Relaxed structures: Cu6Sn5 with Ni on 6 of 12 Cu sites and Zn on 2 of 10 Sn sites

The cell and atoms relaxed within their starting symmetry. The learned potential PET-MAD chose the sites of any additives.

The crystal (Cu6Ni6Sn8Zn2), relaxed in r2SCAN:
{"group": "C2/c", "cell": {"a": 10.902, "b": 6.943, "c": 9.548, "beta": 99.98}, "sites": [["Cu", "4a", 0, 0, 0], ["Cu", "8f", 0.1908, 0.0012, 0.8955], ["Ni", "4e", 0, 0.152, 0.25], ["Ni", "8f", 0.1016, 0.4926, 0.2037], ["Sn", "8f", 0.1005, 0.3575, 0.4594], ["Sn", "8f", 0.2092, 0.165, 0.1513], ["Zn", "4e", 0, 0.1997, 0.75]]}
